Relaxed structures from a DFT study of BH adsorbed on Mo(110) precovered with 8.0 O per nm²

They can include metastable forms and reference structures, such as a clean host or a free molecule. Learned potentials proposed many of the starting structures, and made any amorphous part.

A slab (BHMo64O9), relaxed in rev-vdW-DF2 with the first 32 atoms held:
75
Lattice="10.9074 0 0 -3.6358 10.2836 0 0 0 22.5" pbc="T T F"
Mo 0 0 6
Mo 2.727 0 6
Mo 5.454 0 6
Mo 8.181 0 6
Mo -0.909 2.571 6
Mo 1.818 2.571 6
Mo 4.545 2.571 6
Mo 7.272 2.571 6
Mo -1.818 5.142 6
Mo 0.909 5.142 6
Mo 3.636 5.142 6
Mo 6.363 5.142 6
Mo -2.727 7.713 6
Mo 0 7.713 6
Mo 2.727 7.713 6
Mo 5.454 7.713 6
Mo 0.909 1.285 8.226
Mo 3.636 1.285 8.226
Mo 6.363 1.285 8.226
Mo 9.089 1.285 8.226
Mo 0 3.856 8.226
Mo 2.727 3.856 8.226
Mo 5.454 3.856 8.226
Mo 8.181 3.856 8.226
Mo -0.909 6.427 8.226
Mo 1.818 6.427 8.226
Mo 4.545 6.427 8.226
Mo 7.272 6.427 8.226
Mo -1.818 8.998 8.226
Mo 0.909 8.998 8.226
Mo 3.636 8.998 8.226
Mo 6.363 8.998 8.226
Mo 4.554 2.575 10.448
Mo -0.002 7.706 10.417
Mo 2.735 7.708 10.424
Mo 5.456 7.713 10.416
Mo 8.175 7.713 10.411
Mo 1.807 2.573 10.503
Mo 7.278 2.571 10.464
Mo 10.003 2.554 10.469
Mo 0.914 5.142 10.504
Mo 3.639 5.142 10.506
Mo 6.37 5.17 10.465
Mo 9.079 5.154 10.482
Mo -0.93 10.26 10.462
Mo 1.831 10.267 10.498
Mo 4.546 10.274 10.492
Mo 7.274 10.265 10.485
Mo 3.608 1.214 12.628
Mo 9.03 1.35 12.649
Mo -1.738 8.969 12.648
Mo 6.27 1.353 12.741
Mo -0.002 3.845 12.668
Mo 8.255 3.824 12.68
Mo 5.54 3.877 12.687
Mo 1.738 6.431 12.675
Mo -0.999 6.458 12.669
Mo 4.452 6.452 12.674
Mo 7.19 6.486 12.666
Mo 1.02 8.928 12.687
Mo 3.731 8.971 12.677
Mo 6.458 8.979 12.667
Mo 0.906 1.347 12.837
Mo 2.883 3.72 12.813
O 0.331 5.499 13.83
O 5.846 5.495 13.839
O 8.533 5.452 13.826
O -0.353 9.892 13.84
O 2.393 9.939 13.839
O -3.095 9.965 13.85
O 5.1 10 13.808
O 1.305 2.964 13.922
O 3.087 5.506 13.854
B 4.593 2.518 14.073
H 4.535 2.438 15.274

A slab (BHMo64O9), relaxed in rev-vdW-DF2 with the first 32 atoms held:
75
Lattice="10.9074 0 0 -3.6358 10.2836 0 0 0 22.5" pbc="T T F"
Mo 0 0 6
Mo 2.727 0 6
Mo 5.454 0 6
Mo 8.181 0 6
Mo -0.909 2.571 6
Mo 1.818 2.571 6
Mo 4.545 2.571 6
Mo 7.272 2.571 6
Mo -1.818 5.142 6
Mo 0.909 5.142 6
Mo 3.636 5.142 6
Mo 6.363 5.142 6
Mo -2.727 7.713 6
Mo 0 7.713 6
Mo 2.727 7.713 6
Mo 5.454 7.713 6
Mo 0.909 1.285 8.226
Mo 3.636 1.285 8.226
Mo 6.363 1.285 8.226
Mo 9.089 1.285 8.226
Mo 0 3.856 8.226
Mo 2.727 3.856 8.226
Mo 5.454 3.856 8.226
Mo 8.181 3.856 8.226
Mo -0.909 6.427 8.226
Mo 1.818 6.427 8.226
Mo 4.545 6.427 8.226
Mo 7.272 6.427 8.226
Mo -1.818 8.998 8.226
Mo 0.909 8.998 8.226
Mo 3.636 8.998 8.226
Mo 6.363 8.998 8.226
Mo 0.008 0.003 10.426
Mo 2.707 0.014 10.391
Mo 6.339 5.155 10.446
Mo -2.717 7.747 10.446
Mo -0.008 7.733 10.433
Mo 1.808 10.274 10.427
Mo 4.554 10.277 10.436
Mo 1.82 2.554 10.478
Mo 4.518 2.55 10.457
Mo 7.267 2.568 10.501
Mo 9.988 2.574 10.512
Mo 0.918 5.138 10.468
Mo 3.614 5.143 10.503
Mo -1.817 5.154 10.516
Mo 2.737 7.706 10.512
Mo 5.455 7.726 10.507
Mo 3.696 1.267 12.643
Mo 5.382 3.81 12.643
Mo -1.834 8.998 12.621
Mo 0.81 9.058 12.561
Mo 0.984 1.236 12.672
Mo 6.474 1.275 12.675
Mo 9.19 1.269 12.693
Mo -0.002 3.88 12.671
Mo -0.895 6.39 12.701
Mo 1.724 6.504 12.692
Mo 7.268 6.468 12.661
Mo 3.555 9.049 12.69
Mo 6.242 9.053 12.691
Mo 7.999 3.972 12.815
Mo 4.632 6.337 12.807
Mo 2.616 3.919 12.858
O -0.331 2.227 13.837
O 5.077 2.209 13.831
O -2.353 7.465 13.832
O 2.093 8.182 13.823
O 2.359 2.23 13.858
O 7.847 2.211 13.87
O -1.329 4.777 13.874
O 3.042 5.558 13.904
O 4.913 8.124 13.873
B 6.311 5.14 14.078
H 6.317 5.117 15.283

A slab (BHMo64O9), relaxed in rev-vdW-DF2 with the first 32 atoms held:
75
Lattice="10.9074 0 0 -3.6358 10.2836 0 0 0 22.5" pbc="T T F"
Mo 0 0 6
Mo 2.727 0 6
Mo 5.454 0 6
Mo 8.181 0 6
Mo -0.909 2.571 6
Mo 1.818 2.571 6
Mo 4.545 2.571 6
Mo 7.272 2.571 6
Mo -1.818 5.142 6
Mo 0.909 5.142 6
Mo 3.636 5.142 6
Mo 6.363 5.142 6
Mo -2.727 7.713 6
Mo 0 7.713 6
Mo 2.727 7.713 6
Mo 5.454 7.713 6
Mo 0.909 1.285 8.226
Mo 3.636 1.285 8.226
Mo 6.363 1.285 8.226
Mo 9.089 1.285 8.226
Mo 0 3.856 8.226
Mo 2.727 3.856 8.226
Mo 5.454 3.856 8.226
Mo 8.181 3.856 8.226
Mo -0.909 6.427 8.226
Mo 1.818 6.427 8.226
Mo 4.545 6.427 8.226
Mo 7.272 6.427 8.226
Mo -1.818 8.998 8.226
Mo 0.909 8.998 8.226
Mo 3.636 8.998 8.226
Mo 6.363 8.998 8.226
Mo 1.822 2.58 10.445
Mo 0.915 5.145 10.447
Mo -0.024 7.727 10.417
Mo 2.71 7.713 10.44
Mo 5.457 7.711 10.443
Mo -0.913 10.266 10.442
Mo -0.003 0.006 10.5
Mo 5.434 0 10.504
Mo 8.162 0.011 10.498
Mo 4.527 2.581 10.456
Mo 7.23 2.582 10.457
Mo 9.984 2.591 10.504
Mo 3.64 5.15 10.496
Mo 6.362 5.181 10.471
Mo 9.08 5.159 10.5
Mo -2.716 7.711 10.463
Mo 1.735 6.463 12.563
Mo 0.866 1.263 12.675
Mo 3.491 1.279 12.659
Mo 8.896 1.411 12.723
Mo 0.031 3.785 12.688
Mo 2.709 3.837 12.726
Mo 8.123 3.825 12.69
Mo 5.493 3.928 12.67
Mo -0.898 6.378 12.676
Mo 4.456 6.511 12.698
Mo -1.767 8.976 12.706
Mo 0.97 8.982 12.691
Mo 3.693 9.048 12.663
Mo 6.376 9.011 12.67
Mo 6.222 1.39 12.752
Mo 7.18 6.599 12.788
O -1.417 4.731 13.811
O 3.026 5.545 13.808
O -3.149 9.937 13.846
O 2.345 9.991 13.841
O -0.461 2.2 13.864
O 5.871 5.539 13.873
O -2.215 7.319 13.892
O -0.364 9.917 13.875
O 5.05 9.997 13.853
B 4.487 2.606 14.059
H 4.509 2.639 15.265

A slab (Mo64O9), relaxed in rev-vdW-DF2 with the first 32 atoms held:
73
Lattice="10.9074 0 0 -3.6358 10.2836 0 0 0 22.5" pbc="T T F"
Mo 0 0 6
Mo 2.727 0 6
Mo 5.454 0 6
Mo 8.181 0 6
Mo -0.909 2.571 6
Mo 1.818 2.571 6
Mo 4.545 2.571 6
Mo 7.272 2.571 6
Mo -1.818 5.142 6
Mo 0.909 5.142 6
Mo 3.636 5.142 6
Mo 6.363 5.142 6
Mo -2.727 7.713 6
Mo 0 7.713 6
Mo 2.727 7.713 6
Mo 5.454 7.713 6
Mo 0.909 1.285 8.226
Mo 3.636 1.285 8.226
Mo 6.363 1.285 8.226
Mo 9.089 1.285 8.226
Mo 0 3.856 8.226
Mo 2.727 3.856 8.226
Mo 5.454 3.856 8.226
Mo 8.181 3.856 8.226
Mo -0.909 6.427 8.226
Mo 1.818 6.427 8.226
Mo 4.545 6.427 8.226
Mo 7.272 6.427 8.226
Mo -1.818 8.998 8.226
Mo 0.909 8.998 8.226
Mo 3.636 8.998 8.226
Mo 6.363 8.998 8.226
Mo 4.557 2.574 10.436
Mo 0.003 7.713 10.423
Mo 2.734 7.71 10.428
Mo 5.451 7.708 10.42
Mo 8.177 7.712 10.419
Mo -0.904 2.556 10.456
Mo 1.813 2.566 10.486
Mo 7.277 2.576 10.456
Mo 0.908 5.144 10.509
Mo 3.641 5.144 10.49
Mo 6.355 5.156 10.498
Mo 9.079 5.156 10.487
Mo -0.913 10.275 10.496
Mo 1.827 10.274 10.494
Mo 4.552 10.269 10.491
Mo 7.277 10.26 10.479
Mo 3.669 1.292 12.648
Mo 6.312 1.332 12.667
Mo 9.052 1.351 12.651
Mo -0.015 3.829 12.685
Mo 2.85 3.753 12.699
Mo 5.484 3.789 12.687
Mo 8.27 3.82 12.666
Mo 1.712 6.439 12.69
Mo 4.44 6.444 12.679
Mo -1.008 6.463 12.677
Mo 7.167 6.471 12.69
Mo 1.024 8.928 12.694
Mo -1.721 8.976 12.673
Mo 3.745 8.952 12.689
Mo 6.465 8.97 12.67
Mo 0.876 1.339 12.788
O 5.824 5.402 13.819
O 0.322 5.484 13.84
O 3.09 5.467 13.838
O 8.525 5.456 13.83
O -0.341 9.987 13.821
O 2.376 9.981 13.823
O 5.1 10 13.808
O 1.359 2.931 13.889
O -3.09 9.961 13.851
